Relaxed structures: SnTa on amorphous HfSiO4

The learned potential PET-MAD made the oxide and the electrode by melting and quenching. DFT then relaxed the atoms toward forces of 0.1 eV/Å.

A periodic stack of oxide and electrode (Hf19O76Si19Sn27Ta27), relaxed in r2SCAN:
168
Lattice="10.5 0 0 0 10.5 0 0 0 26.8996" pbc="T T T"
O 3.255 8.489 0.036
Si 3.662 4.245 0.129
O 5.239 3.87 0.198
O 7.222 5.477 0.225
Si 6.419 6.909 0.162
O 3.22 5.813 0.323
Si 2.879 10.059 0.274
Si 6.86 3.894 0.39
O 7.396 8.106 0.57
O 6.744 0.335 0.894
O 10.377 6.539 0.871
O 4.047 0.337 1.042
Si 3.635 7.226 1.023
Si 10.472 0.004 1.095
O 5.22 7.012 1.281
O 2.972 3.486 1.395
O 1.609 10.218 1.356
O 7.492 3.311 1.749
O 9.627 9.317 1.736
Si 5.417 0.485 1.853
O 10.326 3.819 1.851
O 10.405 1.26 2.136
Hf 7.721 9.19 2.174
O 2.825 7.576 2.372
Hf 10.443 5.582 2.575
O 5.342 1.851 2.681
O 5.6 9.651 2.824
Hf 9.008 2.734 2.865
Si 2.897 3.976 2.917
O 1.882 5.213 3.124
O 7.998 0.547 3.351
O 7.704 7.717 3.484
Hf 1.438 0.853 3.557
O 4.344 4.331 3.592
O 2.514 2.657 3.796
O 9.115 4.64 3.886
O 0.413 6.946 4.326
Hf 2.548 7.028 4.262
O 4.628 7.141 4.306
O 3.443 0.439 4.37
Hf 4.558 2.189 4.446
O 10.457 1.908 4.565
O 7.676 2.682 4.671
Hf 4.808 9.275 4.713
O 0.927 9.895 4.663
Si 7.494 1.033 4.815
O 5.932 0.707 5.125
Si 7.423 7.507 5.062
Hf 4.888 5.368 5.39
O 6.97 5.925 5.393
O 3.01 8.614 5.45
O 2.916 5.618 5.701
O 6.409 8.599 5.651
Hf 8.431 4.33 5.764
Si 10.231 7.048 5.821
O 8.815 7.782 5.824
O 5.118 3.474 5.888
O 8.557 0.602 5.962
Si 9.921 1.509 6.09
O 9.982 5.527 6.329
Hf 1.605 9.583 6.536
O 9.525 2.945 6.737
Sn 1.49 4.166 6.848
O 0.71 7.872 6.802
O 0.535 0.729 6.937
Sn 4.481 10.145 8.171
Sn 4.882 7.066 8.317
Sn 7.457 4.611 8.647
Sn 2.791 2.104 8.768
Sn 6.46 1.586 8.876
Sn 4.391 4.321 9.54
Sn 1.114 5.458 9.483
Sn 8.47 8.171 9.689
Sn 1.91 9.328 9.758
Sn 9.416 2.14 10.287
Ta 5.274 8.898 10.729
Ta 6.231 6.214 10.809
Ta 3.302 6.87 11.008
Ta 9.001 5.209 11.126
Ta 4.424 1.102 11.166
Ta 6.804 3.308 11.177
Ta 1.579 1.486 11.351
Ta 7.353 0.32 11.553
Ta 0.502 7.265 11.625
Ta 10.084 9.995 11.703
Sn 1.177 4.188 12.3
Ta 8.161 7.9 12.476
Ta 2.649 9.35 12.485
Sn 4.436 4.726 12.715
Ta 8.912 2.711 13.164
Ta 5.161 7.604 13.23
Ta 7.094 5.284 13.275
Ta 3.239 2.157 13.364
Ta 5.38 10.36 13.438
Ta 6.233 2.513 13.742
Ta 2.424 6.637 13.717
Ta 9.834 5.608 13.876
Sn 0.718 0.774 14.011
Ta 8.328 10.219 14.07
Ta 0.191 8.367 14.248
Ta 7.817 7.296 15.112
Ta 3.347 9.086 15.157
Ta 4.917 6.323 15.502
Sn 2.667 4.133 15.693
Ta 7.898 4.458 15.697
Sn 4.275 1.221 15.912
Ta 6.07 9.275 15.862
Sn 7.611 1.539 16.183
Sn 10.415 3.082 16.248
Sn 1.963 7.089 16.594
Sn 1.175 0.145 16.88
Sn 9.088 9.244 16.877
Sn 9.816 6.215 17.007
Sn 5.624 3.664 17.359
Sn 6.791 6.628 17.832
Sn 4.346 8.218 18.145
Sn 5.719 0.672 18.425
Sn 3.563 5.279 18.569
O 9.596 4.465 19.849
O 9.353 7.146 20.397
O 2.119 2.814 20.545
O 10.225 1.483 20.659
Si 8.802 5.601 20.686
O 7.221 5.432 20.863
Hf 0.254 3.343 21.029
O 7.836 0.717 21.574
O 4.068 4.244 21.568
O 6.212 2.777 21.902
Si 2.942 3.18 21.903
Si 9.988 7.248 21.928
Si 9.331 1.184 21.969
O 1.053 7.521 22.137
Hf 5.924 4.722 22.213
O 9.627 5.613 22.181
Si 6.628 1.351 22.468
O 9.353 2.801 22.531
O 5.433 0.292 22.615
O 1.593 3.96 22.63
O 9.111 8.243 22.828
O 3.296 2.033 23.004
O 9.961 0.288 23.114
O 4.822 6.075 23.309
O 6.616 7.982 23.409
O 2.049 9.969 23.421
O 7.202 4.632 23.761
Hf 2.022 7.952 23.806
Hf 3.892 0.285 23.854
O 7.38 1.697 23.937
O 4.047 8.476 24.006
Si 5.287 7.376 24.098
Si 8.059 8.299 24.07
Hf 8.544 3.48 24.361
Hf 1.358 4.025 24.625
Hf 0.582 0.259 24.727
O 1.529 6.162 24.746
O 0.435 2.28 24.757
O 7.928 9.692 24.883
O 8.557 7.165 25.107
O 0.599 8.535 25.113
O 9.976 4.714 25.203
O 5.208 0.542 25.351
Hf 7.041 0.716 25.73
O 2.983 3.728 25.677
O 5.636 7.106 25.661
O 2.491 0.256 25.778
Hf 10.306 6.704 25.825
O 7.537 2.896 26.138
O 10.046 0.335 26.502

A periodic stack of oxide and electrode (Hf19O76Si19Sn27Ta27), relaxed in r2SCAN:
168
Lattice="10.5 0 0 0 10.5 0 0 0 27.0699" pbc="T T T"
Si 1.476 6.712 0.044
Hf 5.346 2.555 0.052
O 3.601 9.813 0.143
O 5.368 5.957 0.252
O 8.662 7.733 0.253
O 8.893 0.194 0.514
O 5.888 8.509 0.47
Si 5.07 9.869 0.817
O 3.775 3.917 0.944
O 1.4 8.114 0.869
Si 5.441 7.165 1.342
Hf 1.962 10.233 1.29
O 8.765 5.497 1.42
O 1.735 5.698 1.43
O 2.498 1.556 1.687
O 0.009 3.277 1.659
O 6.203 3.23 1.772
Hf 1.912 3.468 1.931
O 3.986 7.446 1.946
Si 9.101 0.279 2.139
O 6.622 6.962 2.384
O 5.064 10.253 2.35
O 0.216 0.05 2.532
Hf 8.824 3.657 2.609
Hf 8.464 7.497 2.623
O 8.575 1.674 2.731
O 8.358 9.437 2.654
Hf 2.108 7.173 2.789
O 2.418 9.246 3.092
O 4.839 5.106 3.247
Si 5.675 3.701 3.254
O 0.119 7.402 3.365
O 2 3.564 3.851
O 4.843 2.534 3.979
O 7.07 3.987 4.089
O 9.708 4.515 4.11
Hf 4.543 9.449 4.122
O 2.835 6.317 4.382
Si 4.451 6.091 4.534
Hf 1.196 10.348 4.481
O 8.466 7.443 4.601
O 5.019 7.607 4.572
Si 10.042 7.595 4.939
O 0.74 1.618 5.048
O 3.095 0.024 5.142
O 5.68 10.494 5.214
Si 1.643 2.955 5.331
O 0.137 9.009 5.445
Hf 4.63 1.626 5.707
Si 9.981 4.843 5.691
O 5.066 5.306 5.794
O 10.496 6.383 5.883
O 2.952 2.612 6.18
O 0.712 3.948 6.208
Hf 6.715 4.285 6.185
O 8.633 4.594 6.525
O 6.064 2.573 6.674
Sn 4.545 9.007 8.214
Sn 2.012 7.808 8.9
Sn 5.908 5.204 9.008
Sn 1.098 1.085 9.188
Sn 4.028 1.114 9.444
Sn 2.781 4.606 9.487
Sn 9.277 6.08 9.721
Sn 6.564 8.17 10.118
Ta 0.419 3.571 10.4
Sn 8.022 3.101 10.47
Sn 0.279 9.587 11.002
Ta 4.165 6.517 11.074
Ta 5.035 3.446 11.316
Ta 3.369 9.127 11.347
Ta 1.139 6.843 11.413
Ta 6.989 5.711 11.7
Ta 2.525 1.38 11.997
Sn 5.434 0.607 12.117
Ta 10.218 1.899 12.418
Ta 9.594 4.866 12.364
Ta 8.92 7.744 12.53
Ta 2.036 4.209 12.675
Ta 5.76 8.064 12.97
Sn 8.04 10.411 12.986
Ta 5.021 5.091 13.431
Ta 7.504 3.048 13.461
Ta 3.049 7.165 13.49
Ta 1.262 9.41 13.694
Ta 4.348 2.497 13.944
Ta 0.547 6.303 14.178
Ta 7.744 6.054 14.383
Ta 3.825 10.128 14.402
Ta 1.717 1.817 14.538
Ta 10.146 3.716 14.81
Ta 9.545 1.03 15.09
Ta 2.686 4.553 15.339
Ta 6.527 1.033 15.364
Ta 7.036 8.843 15.36
Sn 9.789 8.45 15.492
Sn 4.898 7.02 15.588
Sn 5.917 4.046 15.986
Ta 2.178 7.774 16.084
Sn 1.456 10.408 16.612
Sn 3.908 2.001 16.88
Sn 0.521 5.64 17.066
Sn 8.271 2.777 17.194
Sn 4.593 9.518 17.174
Sn 7.693 6.54 17.323
Sn 0.924 2.7 17.462
Sn 8.438 10.247 17.606
Sn 3.55 5.696 17.994
Sn 0.526 8.354 18.591
Sn 6.54 8.635 19.049
Sn 9.152 4.801 19.182
O 1.805 1.706 20.508
O 4.432 2.681 20.543
O 3.88 0.04 20.682
O 2.848 8.041 20.765
Si 3.359 1.545 20.868
O 7.121 2.239 21.467
O 1.62 5.607 21.569
Si 2.8 6.712 21.626
O 4.303 6.08 21.743
O 9.642 1.24 21.896
Hf 5.456 2.743 22.236
Hf 3.344 9.396 22.214
Hf 0.959 1.442 22.28
O 7.71 9.591 22.52
O 3.307 1.587 22.622
O 1.367 9.962 22.734
Hf 7.945 1.032 22.784
O 6.259 4.686 22.938
Si 0.94 4.948 22.908
O 5.214 8.956 22.927
O 1.182 3.36 22.975
Si 4.81 5.421 23.132
O 9.919 5.414 23.079
O 2.568 7.464 23.118
O 3.979 4.013 23.187
O 7.242 7.058 23.331
Si 6.757 8.586 23.334
O 5.856 1.228 23.538
Hf 8.104 5.286 23.815
O 8.241 3.161 23.976
O 1.891 5.307 24.221
O 4.381 6.365 24.387
O 3.295 9.755 24.375
O 1.161 1.37 24.472
Hf 2.903 2.956 24.535
Si 2.745 6.674 24.623
Hf 1.247 9.661 24.775
O 8.204 0.806 24.914
O 6.684 9.118 24.934
Hf 5.022 10.492 24.889
O 9.869 9.128 25.046
Si 8.297 2.361 25.398
O 4.063 1.657 25.516
O 1.798 7.748 25.457
O 4.526 4.038 25.723
O 8.226 5.575 25.732
Si 0.704 1.879 26.008
O 9.746 2.523 26.095
Hf 8.351 9.453 26.186
O 7.079 2.844 26.312
O 1.772 3.055 26.259
O 2.884 6.02 26.368
O 0.982 0.367 26.614
O 0.095 6.086 26.552
O 5.831 0.489 26.919
Si 4.112 5.057 26.915
Si 9.041 6.154 27.013

A periodic stack of oxide and electrode (Hf19O76Si19Sn27Ta27), relaxed in r2SCAN:
168
Lattice="10.5 0 0 0 10.5 0 0 0 27.6428" pbc="T T T"
Hf 2.445 9.561 0.017
O 9.967 3.874 0.065
O 4.546 10.247 0.066
Si 9.599 9.136 0.391
O 2.621 3.535 0.534
O 9.31 0.237 0.648
O 6.203 7.986 0.592
Hf 8.21 4.483 0.682
O 1.976 0.735 0.819
O 5.011 2.077 1.114
Hf 0.805 4.716 1.172
O 3.351 8.144 1.352
O 7.833 2.449 1.586
Si 8.293 0.862 1.728
O 9.38 8.256 1.723
Hf 5.418 9.261 1.847
O 6.923 0.023 1.852
Hf 2.861 2.067 1.905
O 6.48 4.78 2.011
O 9.479 5.389 2.022
O 1.088 3.148 2.516
O 1.325 6.552 2.451
O 3.909 0.049 2.692
Si 2.54 7.627 2.677
Hf 6.045 2.865 2.779
O 9.143 0.767 3.157
Hf 9.812 7.048 3.201
O 1.795 9.014 3.235
O 4.064 3.195 3.287
O 6.015 8.256 3.476
Hf 6.105 6.079 3.622
O 3.636 7.083 3.768
Si 2.763 10.24 3.811
O 2.137 1.272 3.878
O 7.939 6.625 3.919
O 6.127 1.434 4.097
Hf 0.181 2.39 4.221
O 9.344 8.771 4.318
O 8.94 3.224 4.483
O 6.503 4.172 4.503
Si 9.253 10.368 4.556
O 10.475 6.17 5.097
Hf 3.313 2.973 5.164
O 3.344 9.712 5.183
O 10.433 0.676 5.259
Hf 7.348 8.277 5.318
O 1.306 3.48 5.429
O 7.878 10.326 5.424
Si 7.744 3.666 5.497
O 5.822 6.744 5.519
Hf 4.172 7.952 5.637
O 3.528 4.757 5.782
Hf 6.086 0.896 5.957
O 5.749 9.264 6.235
O 4.344 1.781 6.274
Hf 1.726 5.515 6.333
O 7.248 2.459 6.439
O 8.336 4.884 6.373
Si 9.425 6.088 6.428
O 2.687 7.196 6.647
O 8.561 7.437 6.626
O 0.06 5.765 7.53
Sn 2.004 1.306 8.305
Sn 2.245 4.123 9.027
Sn 9.822 0.718 9.369
Sn 6.132 1.695 9.533
Sn 7.156 4.337 9.656
Sn 8.906 7.82 9.844
Sn 1.162 7.426 9.904
Sn 4.282 7.638 10.222
Sn 9.825 4.592 10.431
Ta 2.212 10.114 10.579
Ta 3.427 2.054 10.819
Ta 7.635 10.183 10.772
Sn 4.664 4.603 10.969
Ta 0.843 2.129 11.374
Sn 4.922 10.334 11.562
Ta 1.912 5.171 11.697
Ta 8.53 2.1 11.814
Sn 6.834 7.655 11.906
Ta 10.233 9.813 11.995
Ta 5.873 2.461 12.732
Ta 9.876 6.735 12.669
Sn 2.071 7.991 12.693
Ta 7.492 4.934 12.858
Ta 2.575 0.32 13.196
Ta 10.187 4.036 13.24
Ta 4.481 5.906 13.459
Ta 7.33 10.382 13.451
Ta 2.523 3.161 13.591
Ta 0.053 1.262 14.012
Ta 1.665 5.853 14.446
Sn 4.707 9.223 14.414
Ta 6.844 7.249 14.613
Ta 8.014 2.688 14.664
Sn 9.408 8.799 14.694
Ta 5.301 1.729 15.306
Ta 6.04 4.566 15.332
Ta 9.08 5.672 15.296
Ta 1.737 8.951 15.412
Ta 2.486 1.319 15.831
Ta 0.503 3.559 15.866
Ta 4.001 6.849 15.963
Ta 3.363 4.085 16.079
Sn 7.245 10.207 16.588
Sn 9.924 1.17 16.937
Sn 1.207 6.099 17.256
Sn 4.241 9.678 17.309
Sn 8.144 3.786 17.446
Sn 7.132 6.741 17.43
Sn 9.801 8.395 17.736
Sn 4.742 2.177 18.094
Sn 4.93 5.131 18.324
Sn 1.558 10.224 18.416
Sn 1.676 2.782 18.455
Sn 3.142 7.487 18.949
O 1.136 5.133 20.686
O 9.137 4.405 21.04
O 9.435 7.044 20.969
O 8.133 9.866 20.994
O 3.598 3.75 21.181
Si 10.174 5.622 21.29
O 6.014 1.05 21.651
O 6.642 3.892 21.736
Si 2.37 4.687 21.694
O 8.482 1.966 21.767
Si 7.577 0.614 21.863
Si 8.207 3.543 22.036
Hf 5.127 2.793 22.16
Hf 8.506 8.327 22.222
O 2.948 6.099 22.253
O 1.738 3.839 22.949
O 10.483 5.708 22.858
O 6.84 7.575 22.968
O 2.81 8.65 22.988
O 7.856 10.427 23.376
O 3.04 1.666 23.536
Si 2.936 7.12 23.495
O 8.548 3.908 23.594
O 9.822 8.083 23.692
O 4.241 3.865 23.846
O 6.222 2.317 23.997
Si 2.727 3.192 24.032
Si 0.011 6.675 24.13
Hf 3.256 10.234 24.054
O 4.43 6.956 24.196
Si 6.052 7.032 24.276
O 5.132 10.032 24.392
O 6.672 5.479 24.509
O 1.622 6.816 24.475
Hf 6.644 0.592 24.836
Si 8.215 4.822 24.885
O 9.435 5.874 25.134
Hf 5.553 3.737 25.447
O 2.241 3.51 25.53
O 6.511 7.8 25.614
O 2.516 9.869 25.73
O 7.595 3.872 26.099
O 4.734 2.039 26.17
O 4.311 4.814 26.519
O 6.792 0.828 26.823
Si 2.765 4.427 26.803
O 8.492 8.669 26.936
Si 7.247 7.631 27.072
O 1.751 5.594 27.242
Si 5.299 1.151 27.418
O 7.774 6.139 27.354
O 0.606 8.898 27.55
